Relaxed structures from a DFT study of an O vacancy holding one H in amorphous In-Ga-Zn oxide (In:Ga:Zn = 1:2:1)

They can include metastable forms and reference structures, such as a clean host or a free molecule. Learned potentials proposed many of the starting structures, and made any amorphous part.

A periodic cell (Ga36HIn18O98Zn18, charge -1), relaxed in r2SCAN:
171
Lattice="12.8828 0 0 0 12.8828 0 0 0 12.8828" pbc="T T T"
O 3.741 5.71 0.289
O 3.315 2.693 0.595
Ga 1.253 9.178 0.619
O 12.718 5.203 0.819
O 9.395 6.827 0.8
Ga 4.614 7.357 0.91
Zn 4.747 1.344 0.986
In 1.752 6.265 0.969
O 6.394 6.746 1.086
O 10.488 9.925 1.071
In 11.118 7.97 1.167
In 8.41 10.622 1.19
O 8.628 2.146 1.274
Zn 12.195 0.918 1.414
Ga 9.314 3.896 1.363
Ga 2.349 11.999 1.438
Ga 6.185 4.888 1.462
O 2.375 10.195 1.625
Ga 5.315 11.155 1.69
O 0.338 8.031 1.76
O 4.047 12.52 1.939
O 1.107 0.273 2.026
O 3.161 7.526 2.019
H 6.707 11.743 2.074
O 7.851 4.712 2.19
Zn 8.148 6.925 2.313
Zn 3.295 3.736 2.403
O 5.175 9.454 2.39
Ga 12.489 4.413 2.542
O 5.831 1.744 2.553
O 1.746 4.899 2.622
O 10.591 3.98 2.68
Ga 7.648 1.671 2.794
O 4.95 4.777 2.848
O 7.986 8.946 2.772
O 11.049 0.394 2.931
O 12.741 2.592 2.915
Zn 3.316 9.137 3.029
Ga 9.558 12.087 3.009
O 11.108 7.975 3.31
Ga 1.289 1.535 3.39
Ga 12.861 8.524 3.547
O 2.931 2.25 3.564
O 8.055 0.103 3.742
Ga 6.392 9.013 3.801
Zn 4.577 1.345 4.021
In 10.732 2.251 4.04
O 8.82 6.494 4.039
O 12.411 5.497 4.055
O 0.359 10.238 4.056
O 8.502 2.616 4.179
O 10.456 10.93 4.152
Zn 12.209 11.904 4.201
Zn 8.31 4.523 4.258
In 9.586 9.075 4.296
Ga 5.195 5.7 4.434
O 5.42 7.553 4.47
In 1.585 5.709 4.553
Zn 10.726 6.162 4.641
O 1.191 7.739 4.713
O 0.666 0.52 4.791
O 3.352 9.639 4.887
O 5.973 10.568 4.853
O 3.729 12.761 5.263
O 6.679 5.102 5.382
O 3.581 5.823 5.403
O 7.746 8.819 5.43
O 10.305 0.807 5.583
Ga 4.345 11.051 5.6
In 8.167 0.689 5.789
O 4.981 2.274 5.767
O 11.389 3.207 5.812
O 1.558 3.975 5.763
O 10.248 7.778 5.933
In 1.353 9.597 5.852
O 9.415 5.054 6.029
Ga 1.961 0.231 6.076
In 8.147 6.774 6.072
In 3.986 7.834 6.137
Ga 7.247 10.503 6.198
O 8.752 11.504 6.313
Zn 6.429 3.473 6.553
Ga 0.082 3.536 6.695
O 1.308 11.544 6.659
O 6.309 12.618 6.693
In 3.298 3.497 6.803
Ga 4.766 0.817 6.953
Ga 11.316 1.125 7.065
O 12.515 9.403 7.079
O 7.789 2.265 7.16
Ga 10.223 3.988 7.246
O 2.86 1.349 7.294
O 0.185 1.749 7.345
Ga 10.976 8.509 7.411
O 2.63 8.807 7.367
O 4.295 11.023 7.438
O 5.341 7.279 7.607
O 5.007 4.075 7.718
O 12.003 4.728 7.777
O 11.29 12.277 7.787
O 6.907 9.985 7.919
Ga 9.641 11.445 7.916
O 10.37 2.295 8.172
O 8.016 7.122 8.157
In 0.016 11.079 8.275
Ga 6.601 8.295 8.473
O 10.056 9.741 8.492
O 2.021 3.821 8.571
Zn 5.253 5.614 8.724
Ga 3.2 10.118 8.711
In 5.962 11.694 8.778
O 5.195 0.85 8.858
O 11.1 7.338 8.861
O 9.385 4.473 8.952
O 8.62 12.541 9.022
In 1.226 1.805 9.148
In 8.502 1.762 9.072
Ga 12.143 5.886 9.175
O 1.853 11.275 9.255
Ga 8.375 5.885 9.491
O 0.965 6.44 9.648
Ga 2.298 5.097 9.851
O 6.74 5.203 10.009
O 2.849 8.724 10.015
Zn 10.672 3.397 10.051
O 3.867 6.049 10.052
O 12.865 9.469 10.105
O 4.433 10.815 10.062
O 12.847 0.045 10.151
O 5.985 8.327 10.199
Ga 4.401 1.616 10.315
O 12.561 2.713 10.3
In 10.812 8.792 10.395
Ga 1.185 8.111 10.473
O 2.606 1.391 10.584
O 6.926 11.16 10.582
O 4.611 3.411 10.675
Ga 4.236 7.734 10.67
O 7.469 2.258 10.821
O 11.526 5.13 10.756
Zn 8.809 11.632 10.789
O 10.121 1.704 10.93
O 8.924 6.825 10.982
Ga 6.436 3.739 11.059
In 0.969 11.392 11.094
O 10.389 10.646 11.164
Ga 11.862 1.116 11.311
Zn 3.918 11.874 11.543
O 2.016 4.407 11.558
Ga 6.037 9.748 11.556
O 4.978 0.772 11.915
In 12.872 3.982 12.009
Ga 10.284 5.991 12.021
O 11.398 7.544 12.005
Zn 6.541 12.574 11.994
Zn 8.817 1.508 12.34
Ga 3.83 4.088 12.286
O 1.588 7.826 12.288
O 4.672 8.424 12.313
Zn 1.99 1.535 12.462
Zn 7.862 7.505 12.533
O 2.293 12.36 12.47
O 8.334 12.497 12.527
O 9.904 4.271 12.577
O 7.55 9.36 12.62
Ga 11.245 11.033 12.75
O 5.287 11.07 12.724
O 0.1 2.006 12.763
O 5.85 3.955 12.827
O 0.159 10.461 12.755
O 11.425 12.827 12.765

A periodic cell (Ga36HIn18O98Zn18, charge -1), relaxed in HSE06:
171
Lattice="12.8828 0 0 0 12.8828 0 0 0 12.8828" pbc="T T T"
O 3.704 5.687 0.286
O 3.315 2.689 0.59
Ga 1.234 9.185 0.605
O 12.751 5.19 0.839
O 9.395 6.847 0.808
Ga 4.599 7.306 0.868
Zn 4.74 1.343 0.985
In 1.744 6.279 0.994
O 6.383 6.734 1.078
O 10.495 9.947 1.076
In 11.099 7.997 1.159
In 8.415 10.626 1.202
O 8.621 2.15 1.279
Zn 12.195 0.924 1.435
Ga 9.33 3.886 1.379
Ga 2.336 11.997 1.416
Ga 6.2 4.88 1.456
O 2.348 10.197 1.618
O 0.318 8.043 1.744
Ga 5.317 11.176 1.673
O 4.033 12.519 1.899
O 1.106 0.265 2.031
O 3.173 7.534 1.992
H 6.701 11.809 2.027
O 7.863 4.72 2.181
Zn 8.161 6.917 2.325
Zn 3.298 3.746 2.406
O 5.189 9.509 2.418
O 5.839 1.738 2.55
Ga 12.499 4.403 2.558
O 1.76 4.916 2.642
O 10.606 3.956 2.692
Ga 7.651 1.673 2.803
O 4.968 4.783 2.843
O 7.991 8.934 2.787
O 12.751 2.586 2.93
O 11.042 0.395 2.958
Zn 3.336 9.148 2.998
Ga 9.548 12.086 3.028
O 11.101 7.983 3.297
Ga 1.295 1.526 3.392
Ga 12.851 8.524 3.534
O 2.932 2.249 3.554
O 8.056 0.117 3.765
Ga 6.402 9.026 3.805
Zn 4.581 1.355 4.023
In 10.73 2.252 4.063
O 12.42 5.486 4.066
O 8.833 6.484 4.051
O 0.351 10.228 4.055
O 8.512 2.624 4.171
O 10.438 10.925 4.169
Zn 12.208 11.894 4.192
Zn 8.306 4.524 4.267
In 9.593 9.068 4.296
Ga 5.204 5.717 4.425
O 5.455 7.562 4.476
In 1.589 5.714 4.564
Zn 10.739 6.161 4.654
O 1.169 7.733 4.695
O 0.688 0.514 4.797
O 3.368 9.621 4.875
O 5.998 10.555 4.881
O 3.749 12.732 5.232
O 6.679 5.108 5.381
O 3.582 5.876 5.36
O 7.783 8.82 5.448
O 10.293 0.832 5.611
Ga 4.36 11.032 5.592
In 8.168 0.679 5.807
O 4.984 2.253 5.772
O 11.403 3.201 5.834
O 1.573 4.01 5.8
In 1.367 9.571 5.825
O 10.268 7.779 5.934
Ga 2.002 0.194 6.045
O 9.423 5.052 6.042
In 8.174 6.775 6.072
In 4.001 7.836 6.128
Ga 7.273 10.494 6.217
O 8.756 11.519 6.345
Zn 6.413 3.47 6.546
O 1.342 11.512 6.626
Ga 0.092 3.552 6.715
O 6.308 12.601 6.711
In 3.277 3.438 6.831
Ga 4.78 0.803 6.953
Ga 11.32 1.157 7.077
O 12.536 9.387 7.063
O 7.759 2.237 7.171
O 2.876 1.32 7.262
Ga 10.24 4.004 7.265
O 2.635 8.801 7.344
O 0.183 1.779 7.379
Ga 10.993 8.509 7.411
O 4.283 11.009 7.424
O 5.322 7.292 7.617
O 4.973 4.085 7.682
O 12.008 4.746 7.786
O 11.329 12.293 7.775
O 6.897 9.978 7.923
Ga 9.679 11.466 7.922
O 8.005 7.111 8.149
O 10.353 2.31 8.182
In 0.034 11.069 8.211
Ga 6.599 8.289 8.466
O 10.102 9.763 8.484
O 2.012 3.8 8.585
Zn 5.229 5.61 8.705
Ga 3.176 10.116 8.692
In 5.917 11.667 8.771
O 5.18 0.83 8.86
O 11.11 7.357 8.872
O 9.405 4.5 8.959
O 8.682 12.553 9.042
In 8.5 1.752 9.068
In 1.178 1.823 9.191
Ga 12.133 5.894 9.192
O 1.819 11.266 9.238
Ga 8.354 5.878 9.49
O 0.961 6.433 9.656
Ga 2.289 5.089 9.851
O 6.724 5.174 9.966
O 3.854 6.044 10.048
O 2.851 8.712 9.993
O 4.394 10.822 10.039
Zn 10.649 3.417 10.085
O 0.006 9.461 10.102
O 12.843 0.086 10.188
O 5.987 8.332 10.189
Ga 4.387 1.6 10.311
O 12.54 2.744 10.328
In 10.863 8.823 10.388
Ga 1.199 8.102 10.473
O 2.594 1.387 10.572
Ga 4.243 7.734 10.64
O 6.909 11.147 10.56
O 4.604 3.389 10.678
O 7.475 2.274 10.8
O 11.527 5.153 10.777
Zn 8.8 11.624 10.79
O 10.121 1.725 10.958
Ga 6.421 3.735 11.043
O 8.872 6.771 11.009
In 0.942 11.405 11.069
O 10.389 10.644 11.173
Ga 11.85 1.14 11.346
O 2.007 4.379 11.542
Zn 3.911 11.862 11.545
Ga 6.053 9.731 11.561
O 4.972 0.758 11.905
In 12.867 3.998 12.024
Ga 10.264 6.003 12.027
O 11.357 7.567 12.005
Zn 6.526 12.544 11.975
Zn 8.799 1.501 12.343
Ga 3.816 4.074 12.278
O 1.58 7.828 12.291
O 4.686 8.39 12.291
O 2.272 12.345 12.45
Zn 1.981 1.535 12.451
Zn 7.846 7.501 12.548
O 8.317 12.496 12.511
O 9.945 4.285 12.614
O 7.558 9.367 12.631
O 0.151 10.464 12.724
O 5.277 11.043 12.709
O 0.096 2.022 12.772
O 5.846 3.978 12.808
Ga 11.243 11.049 12.75
O 11.419 12.838 12.788

A periodic cell (Ga36HIn18O98Zn18, charge +1), relaxed in r2SCAN:
171
Lattice="12.8828 0 0 0 12.8828 0 0 0 12.8828" pbc="T T T"
O 6.04 3.679 0.004
O 11.213 0.104 0.067
O 3.967 5.474 0.423
O 3.345 2.662 0.525
Zn 5.199 1.879 0.578
Ga 1.09 9.17 0.578
O 12.806 5.244 0.815
O 9.397 6.842 0.846
In 1.935 6.231 0.913
O 6.412 6.798 1.101
Ga 4.804 7.81 1.116
O 10.151 10.162 1.162
In 8.061 10.552 1.222
O 8.82 2.108 1.336
Ga 9.259 3.952 1.291
In 10.932 8.208 1.273
Ga 5.993 4.968 1.352
Zn 12.245 0.969 1.513
O 2.346 10.1 1.513
Ga 2.404 11.914 1.503
O 0.188 8.088 1.749
Ga 5.512 11.121 1.721
O 3.219 7.492 2.01
O 7.752 4.669 2.117
O 1.05 0.062 2.216
O 5.938 1.453 2.312
Zn 8.141 6.851 2.347
O 5.212 9.301 2.33
O 4.067 12.186 2.294
Zn 3.331 3.715 2.366
Ga 12.546 4.452 2.493
O 10.611 4.004 2.567
O 1.778 4.89 2.628
Ga 7.684 1.677 2.705
O 12.803 2.587 2.795
O 8.02 8.902 2.843
O 4.993 4.668 2.907
Zn 3.208 9.155 3.009
O 11.107 0.422 3.249
Ga 1.347 1.568 3.392
O 11.067 8.014 3.393
H 7.487 12.148 3.435
O 3.044 2.156 3.48
Ga 12.842 8.542 3.545
Zn 4.487 0.855 3.56
O 8.096 12.862 3.709
Zn 12.624 11.937 3.836
In 10.74 2.382 3.935
Ga 6.414 8.906 3.878
O 0.569 10.224 3.966
O 10.722 10.779 4.032
O 8.465 2.557 4.148
O 12.377 5.397 4.084
O 8.832 6.386 4.061
Zn 8.207 4.497 4.211
In 9.562 9.108 4.444
Ga 9.871 12.288 4.43
Ga 5.164 5.645 4.452
In 1.551 5.712 4.546
O 5.326 7.496 4.46
Zn 10.73 6.165 4.641
O 1.153 7.727 4.711
O 0.763 0.6 4.826
O 6.012 10.567 4.775
O 3.383 9.584 4.868
O 3.898 12.74 5.284
O 6.675 5.121 5.409
O 3.548 5.73 5.468
O 7.656 8.715 5.469
O 5.794 1.984 5.636
Ga 4.365 10.976 5.581
O 9.866 0.748 5.702
O 11.396 2.827 5.833
O 1.424 4.005 5.772
In 1.395 9.598 5.843
In 7.783 1.188 5.884
O 10.243 7.745 5.996
O 8.991 11.119 6.038
Ga 2.06 0.318 6.08
O 9.444 4.934 6.066
In 8.201 6.699 6.118
In 3.979 7.782 6.175
Ga 7.244 10.554 6.203
O 1.505 11.577 6.647
Ga 12.86 3.522 6.735
Zn 6.433 3.617 6.675
O 6.552 12.471 6.715
Ga 4.876 0.844 6.781
In 3.121 3.708 6.889
Ga 11.297 1.193 6.976
O 3.075 1.569 7.01
O 12.549 9.459 7.046
O 0.254 1.741 7.404
O 7.996 2.677 7.379
Ga 9.961 3.874 7.448
Ga 11.036 8.52 7.432
O 2.626 8.796 7.372
O 4.38 10.905 7.422
O 11.377 12.287 7.519
O 5.333 7.217 7.632
O 4.909 4.038 7.724
Ga 9.728 11.436 7.743
O 11.863 4.689 7.761
O 7.003 9.969 7.928
O 10.428 2.219 8.243
O 7.998 7.061 8.192
In 0.099 11.166 8.189
Ga 6.6 8.28 8.442
O 10.162 9.803 8.492
O 1.913 3.878 8.647
O 5.163 0.8 8.697
Ga 3.208 10.113 8.727
In 5.961 11.667 8.748
Zn 5.245 5.574 8.783
O 11.132 7.382 8.899
O 8.728 12.468 8.905
In 8.643 1.667 9.207
O 9.406 4.481 9.174
Ga 12.075 5.847 9.162
In 1.064 1.898 9.28
O 1.869 11.307 9.287
Ga 8.333 5.897 9.584
O 0.918 6.49 9.566
Ga 2.237 5.209 9.851
O 2.862 8.715 10.015
O 6.71 5.167 10.079
O 3.855 6.048 10.103
O 0.037 9.514 10.15
O 4.45 10.813 10.094
O 12.803 0.072 10.246
Ga 4.404 1.613 10.157
O 5.96 8.354 10.164
O 12.411 2.796 10.411
In 10.872 8.892 10.397
O 2.602 1.412 10.515
Ga 1.194 8.111 10.455
Zn 10.415 3.583 10.595
O 6.925 11.251 10.557
O 7.287 2.064 10.687
O 4.601 3.398 10.655
Ga 4.251 7.742 10.697
Zn 8.804 11.516 10.698
O 11.594 5.282 10.865
Ga 6.454 3.626 11.037
O 8.921 6.846 11.03
O 10.06 1.678 11.058
In 0.92 11.364 11.126
O 10.46 10.768 11.161
Ga 11.855 1.173 11.379
Ga 5.983 9.816 11.491
O 1.982 4.551 11.582
Zn 3.931 11.902 11.579
O 4.986 0.796 11.778
Zn 6.615 12.694 11.926
In 0.016 3.997 12.072
Ga 10.337 6.151 12.083
O 11.32 7.777 12.121
Ga 3.728 4.066 12.18
O 1.552 7.812 12.284
O 4.661 8.49 12.317
Zn 2.081 1.466 12.441
O 9.899 4.35 12.511
Zn 7.814 7.473 12.526
O 7.489 9.313 12.508
O 2.298 12.338 12.537
O 8.336 12.286 12.628
Zn 9.292 1.04 12.718
O 0.185 1.952 12.779
O 0 10.558 12.841
O 5.316 11.149 12.75
Ga 11.083 11.15 12.84

A periodic cell (Ga36HIn18O98Zn18, charge +1), relaxed in HSE06:
171
Lattice="12.8828 0 0 0 12.8828 0 0 0 12.8828" pbc="T T T"
O 6.019 3.72 0.002
O 11.207 0.117 0.086
O 3.859 5.52 0.379
O 3.345 2.674 0.514
Zn 5.196 1.901 0.561
Ga 1.071 9.195 0.574
O 12.841 5.234 0.835
In 1.913 6.253 0.939
O 9.405 6.849 0.858
O 6.407 6.762 1.113
Ga 4.786 7.749 1.109
O 10.144 10.172 1.155
In 8.062 10.543 1.215
O 8.832 2.1 1.342
Ga 9.314 3.924 1.316
In 10.916 8.228 1.259
Ga 6.092 4.931 1.395
Zn 12.271 0.977 1.513
O 2.323 10.113 1.522
Ga 2.42 11.919 1.481
O 0.152 8.133 1.742
Ga 5.513 11.086 1.702
O 3.206 7.495 2.021
O 7.814 4.656 2.137
O 1.079 0.071 2.209
O 5.964 1.465 2.289
O 5.214 9.277 2.315
O 4.088 12.178 2.261
Zn 3.337 3.739 2.353
Zn 8.177 6.844 2.37
Ga 12.579 4.441 2.514
O 10.649 3.968 2.592
Ga 7.702 1.667 2.712
O 1.782 4.901 2.656
O 12.833 2.58 2.801
O 8.016 8.877 2.844
O 5.009 4.692 2.886
Zn 3.227 9.166 2.992
O 11.14 0.411 3.289
Ga 1.381 1.573 3.382
O 11.054 8.017 3.379
H 7.522 12.139 3.403
Zn 4.514 0.857 3.534
O 3.072 2.161 3.457
Ga 12.819 8.565 3.539
O 8.115 12.854 3.696
Zn 12.66 11.967 3.843
Ga 6.42 8.905 3.872
In 10.763 2.364 3.958
O 0.539 10.233 3.992
O 10.67 10.76 4.037
O 12.39 5.397 4.091
O 8.853 6.372 4.087
O 8.487 2.539 4.152
Zn 8.24 4.479 4.269
Ga 5.171 5.656 4.446
In 9.553 9.091 4.434
Ga 9.874 12.284 4.448
O 5.357 7.501 4.472
In 1.553 5.731 4.556
Zn 10.758 6.204 4.624
O 1.113 7.733 4.703
O 0.818 0.611 4.822
O 6.023 10.548 4.786
O 3.388 9.57 4.861
O 3.926 12.714 5.257
O 6.673 5.118 5.403
O 3.547 5.771 5.429
O 7.684 8.719 5.473
O 5.815 1.952 5.612
Ga 4.375 10.953 5.577
O 9.872 0.757 5.708
O 11.416 2.834 5.838
O 1.425 4.047 5.803
In 1.401 9.572 5.834
In 7.795 1.174 5.902
Ga 2.131 0.277 6.033
O 10.259 7.755 6
O 9.413 4.923 6.104
In 8.219 6.704 6.126
O 8.98 11.164 6.074
In 3.988 7.776 6.165
Ga 7.256 10.549 6.21
O 1.53 11.56 6.608
Zn 6.412 3.597 6.653
O 6.544 12.466 6.726
Ga 4.909 0.826 6.775
Ga 12.864 3.539 6.757
In 3.095 3.657 6.901
Ga 11.293 1.223 6.994
O 3.105 1.543 6.971
O 12.563 9.468 7.051
O 0.234 1.778 7.445
O 7.935 2.628 7.403
Ga 11.043 8.54 7.433
O 2.635 8.786 7.354
O 4.364 10.899 7.411
Ga 9.991 3.912 7.486
O 11.385 12.314 7.526
O 5.325 7.225 7.626
O 4.877 4.051 7.674
O 11.857 4.709 7.777
Ga 9.737 11.463 7.761
O 6.976 9.964 7.921
In 0.116 11.198 8.122
O 10.395 2.239 8.238
O 7.988 7.058 8.192
Ga 6.592 8.276 8.438
O 10.181 9.826 8.491
O 1.89 3.868 8.633
O 5.156 0.789 8.701
Ga 3.187 10.107 8.715
In 5.924 11.647 8.747
Zn 5.212 5.572 8.754
O 11.134 7.412 8.906
O 8.751 12.49 8.928
In 8.621 1.679 9.21
O 9.394 4.489 9.192
Ga 12.062 5.873 9.178
In 1.029 1.921 9.316
O 1.83 11.291 9.266
Ga 8.299 5.889 9.584
O 0.909 6.494 9.576
Ga 2.216 5.199 9.834
O 6.676 5.156 10.042
O 2.862 8.704 10.007
O 3.829 6.042 10.082
O 4.414 10.821 10.067
Ga 4.396 1.603 10.16
O 5.944 8.352 10.152
O 0.057 9.509 10.18
O 12.802 0.105 10.276
O 12.383 2.815 10.434
In 10.913 8.93 10.392
O 2.594 1.405 10.495
Ga 1.203 8.107 10.471
O 6.908 11.219 10.539
Zn 10.399 3.591 10.618
O 7.303 2.108 10.7
O 4.588 3.384 10.672
Ga 4.245 7.727 10.688
Zn 8.792 11.522 10.696
O 11.586 5.303 10.873
Ga 6.429 3.641 11.031
O 10.052 1.683 11.065
O 8.861 6.773 11.067
In 0.896 11.377 11.104
O 10.453 10.774 11.169
Ga 11.84 1.19 11.402
O 1.952 4.477 11.52
Ga 5.996 9.782 11.495
Zn 3.926 11.892 11.569
O 4.99 0.787 11.775
Zn 6.59 12.636 11.925
In 12.881 4.015 12.081
Ga 10.317 6.157 12.083
O 11.269 7.795 12.11
Ga 3.69 4.084 12.174
O 1.534 7.827 12.302
O 4.682 8.443 12.312
Zn 2.077 1.473 12.421
O 7.497 9.299 12.511
O 2.291 12.33 12.517
O 9.964 4.348 12.553
Zn 7.794 7.454 12.552
O 8.326 12.278 12.614
Zn 9.273 1.035 12.712
O 5.307 11.114 12.731
O 0.182 1.969 12.777
O 12.876 10.582 12.826
Ga 11.077 11.167 12.841

A periodic cell (Ga36HIn18O98Zn18, charge +1), relaxed in r2SCAN:
171
Lattice="12.8828 0 0 0 12.8828 0 0 0 12.8828" pbc="T T T"
O 11.234 0.109 0.047
O 3.813 5.673 0.275
Zn 5.21 1.993 0.416
O 3.373 2.761 0.483
Ga 1.14 9.247 0.627
O 12.776 5.232 0.806
O 9.426 6.832 0.839
In 1.818 6.3 0.937
O 6.422 6.733 1.101
Ga 4.718 7.598 1.06
In 10.962 8.209 1.242
O 10.173 10.162 1.169
In 8.075 10.529 1.244
O 8.855 2.053 1.276
Ga 9.345 3.871 1.298
Ga 6.186 4.903 1.407
Zn 12.301 0.947 1.507
O 2.417 10.169 1.547
Ga 2.551 11.989 1.536
Ga 5.535 10.978 1.71
O 0.225 8.111 1.754
H 5.787 0.456 2.119
O 7.873 4.638 2.13
O 3.159 7.478 2.052
O 1.159 0.103 2.209
O 6.077 1.393 2.154
Zn 3.313 3.733 2.311
O 5.205 9.196 2.312
O 4.246 12.271 2.31
Zn 8.202 6.854 2.352
Ga 12.561 4.414 2.493
O 10.658 3.926 2.59
O 1.766 4.884 2.606
Ga 7.925 1.445 2.714
O 12.85 2.571 2.831
O 5.007 4.652 2.825
O 8.036 8.865 2.838
Zn 3.25 9.14 3.014
O 11.179 0.389 3.178
Ga 1.391 1.558 3.425
O 11.071 8.014 3.367
O 3.079 2.197 3.482
Ga 12.847 8.532 3.559
O 8.133 12.8 3.745
Zn 4.502 0.998 3.92
Ga 6.411 8.857 3.855
Zn 12.631 11.912 3.876
In 10.81 2.323 4.003
O 0.587 10.204 3.987
O 8.512 2.525 4.116
O 12.383 5.4 4.058
O 8.852 6.347 4.065
O 10.756 10.764 4.094
Zn 8.288 4.439 4.234
Ga 9.86 12.288 4.314
Ga 5.173 5.597 4.413
In 9.568 9.111 4.439
In 1.549 5.689 4.534
O 5.353 7.437 4.459
Zn 10.757 6.203 4.589
O 0.773 0.58 4.841
O 1.109 7.69 4.751
O 5.958 10.466 4.797
O 3.354 9.514 4.887
O 6.67 5.023 5.349
O 5.667 1.795 5.434
O 3.555 5.678 5.427
O 7.68 8.687 5.45
O 3.794 12.634 5.351
O 10.005 0.74 5.627
Ga 4.342 10.895 5.617
In 7.786 0.969 5.728
O 1.444 3.935 5.707
O 11.426 2.893 5.89
In 1.372 9.554 5.883
O 10.251 7.719 5.976
Ga 2.011 0.258 6.148
O 9.396 4.888 6.087
In 8.197 6.667 6.102
O 8.938 11.17 6.061
In 3.976 7.734 6.155
Ga 7.227 10.506 6.18
Zn 6.418 3.472 6.532
O 1.422 11.53 6.698
O 6.468 12.4 6.702
Ga 4.868 0.747 6.813
Ga 0.061 3.492 6.781
In 3.141 3.65 6.824
Ga 11.296 1.159 6.992
O 3.072 1.518 7.035
O 12.532 9.411 7.086
O 7.79 2.37 7.271
O 0.257 1.691 7.416
Ga 10.134 3.913 7.414
Ga 11.001 8.495 7.432
O 2.63 8.735 7.383
O 4.356 10.856 7.455
O 4.938 3.943 7.646
O 5.363 7.154 7.575
O 11.346 12.273 7.621
O 11.926 4.701 7.768
Ga 9.694 11.419 7.754
O 6.985 9.921 7.909
O 10.364 2.215 8.194
O 8.025 7.061 8.169
In 0.055 11.106 8.263
Ga 6.593 8.234 8.427
O 1.862 3.868 8.538
O 10.128 9.778 8.494
O 5.178 0.756 8.713
Zn 5.246 5.505 8.691
Ga 3.203 10.062 8.748
In 5.973 11.608 8.762
O 11.078 7.362 8.906
O 8.661 12.433 8.911
In 8.562 1.645 9.112
O 9.407 4.454 9.116
Ga 12.068 5.866 9.176
In 1.083 1.863 9.29
O 1.875 11.267 9.318
Ga 8.353 5.88 9.543
O 0.899 6.51 9.57
Ga 2.195 5.192 9.762
O 6.704 5.179 10.003
O 3.841 5.982 10.017
O 2.862 8.66 10.02
O 5.94 8.297 10.14
O 0.015 9.527 10.146
O 4.452 10.763 10.105
Ga 4.435 1.605 10.155
O 12.839 0.063 10.254
O 12.41 2.771 10.384
In 10.854 8.889 10.395
O 2.634 1.405 10.513
Zn 10.394 3.537 10.544
Ga 1.177 8.129 10.477
O 6.922 11.174 10.574
O 7.326 2.126 10.672
O 4.617 3.391 10.667
Ga 4.244 7.658 10.681
Zn 8.794 11.502 10.699
O 11.575 5.253 10.846
O 10.069 1.639 10.99
Ga 6.467 3.667 10.99
O 8.899 6.77 11.043
O 10.457 10.763 11.165
In 0.959 11.383 11.162
Ga 11.857 1.159 11.365
O 1.941 4.464 11.454
Ga 5.968 9.737 11.497
Zn 3.926 11.876 11.551
O 5.027 0.77 11.767
Zn 6.585 12.559 11.982
In 12.872 3.985 12.052
Ga 3.689 4.186 12.116
Ga 10.334 6.115 12.084
O 11.32 7.749 12.095
O 1.525 7.885 12.305
O 4.667 8.401 12.303
Zn 2.101 1.505 12.435
O 9.96 4.297 12.519
Zn 7.809 7.439 12.53
O 7.493 9.275 12.511
Zn 9.279 1.026 12.62
O 8.34 12.261 12.636
O 2.352 12.378 12.56
O 5.272 11.079 12.743
O 0.202 1.957 12.772
Ga 11.088 11.161 12.839
O 6.05 3.756 12.855
O 0.016 10.584 12.857
